Relaxed structures: β-In0.5Ga1.5O3/β-Al0.75In0.5Ga0.75O3 on β-In0.25Ga1.75O3(001)

Each layer is strained to the substrate's lattice, and an alloy is one ordered cell. In a superlattice, the layers' middles were held while the interfaces relaxed.

A superlattice of the two layers (Al8Ga22In10O60), relaxed in r2SCAN:
100
Lattice="12.436 0 0 0 3.086 0 5.8956 0 28.9015" pbc="T T T"
O 8.222 1.543 0.548
O 1.714 0 0.613
Ga 4.752 1.543 1.118
Al 11.126 0 1.229
O 12.007 1.543 1.433
O 5.717 0 1.456
Al 1.414 1.543 1.703
In 7.854 0 1.883
O 3.313 1.543 2.292
O 9.918 0 2.592
O 1.243 0 3.084
O 7.84 1.543 3.425
In 3.308 0 3.814
Al 9.695 1.543 4.043
O 5.427 0 4.245
O 11.511 1.543 4.267
Ga 12.469 0 4.53
Ga 6.387 1.543 4.579
O 2.889 1.543 5.146
O 9.439 0 5.17
O 12.845 0 6.341
O 6.936 1.543 6.289
Al 9.823 0 6.932
Ga 3.458 1.543 6.857
O 4.425 0 7.183
O 10.704 1.543 7.156
Al 12.543 1.543 7.433
In 6.56 0 7.62
O 2.013 1.543 8.019
O 8.623 0 8.31
O 12.38 0 8.809
O 6.545 1.543 9.155
In 2.009 0 9.54
Al 8.401 1.543 9.767
O 4.131 0 9.963
O 10.214 1.543 9.991
Ga 11.175 0 10.26
Ga 5.087 1.543 10.297
O 8.146 0 10.89
O 14.012 1.543 10.869
O 5.626 1.543 12.008
O 11.546 0 12.078
Al 8.538 0 12.643
Ga 14.563 1.543 12.587
O 3.088 0 12.912
O 9.409 1.543 12.895
Al 11.252 1.543 13.181
In 5.216 0 13.329
O 13.143 1.543 13.776
O 7.312 0 13.993
O 11.092 0 14.556
O 5.154 1.543 14.839
In 13.151 0 15.309
Ga 7.096 1.543 15.454
O 15.254 0 15.755
O 8.969 1.543 15.782
Ga 9.926 0 16.03
Ga 3.785 1.543 16.085
O 6.744 0 16.61
O 12.716 1.543 16.644
O 10.347 0 17.833
O 4.335 1.543 17.802
Ga 7.143 0 18.426
Ga 13.267 1.543 18.368
O 14.229 0 18.692
O 8.105 1.543 18.687
Ga 9.992 1.543 18.985
In 16.322 0 19.136
O 11.922 1.543 19.63
O 5.939 0 19.872
O 9.807 0 20.417
O 16.26 1.543 20.659
In 11.86 0 21.154
Ga 5.754 1.543 21.304
O 13.953 0 21.597
O 7.641 1.543 21.602
Ga 8.602 0 21.859
Ga 14.913 1.543 21.922
O 5.409 0 22.46
O 11.406 1.543 22.484
O 15.457 1.543 23.643
O 9.019 0 23.667
Ga 11.951 1.543 24.205
Ga 5.825 0 24.268
O 12.918 0 24.531
O 6.787 1.543 24.511
Ga 8.667 1.543 24.819
In 15.022 0 24.982
O 10.599 1.543 25.459
O 17.059 0 25.723
O 8.483 0 26.249
O 14.957 1.543 26.519
In 10.528 0 26.975
Ga 16.873 1.543 27.195
O 12.619 0 27.409
O 6.328 1.543 27.408
Ga 7.274 0 27.692
Ga 13.571 1.543 27.735
O 10.081 1.543 28.308
O 16.591 0 28.383
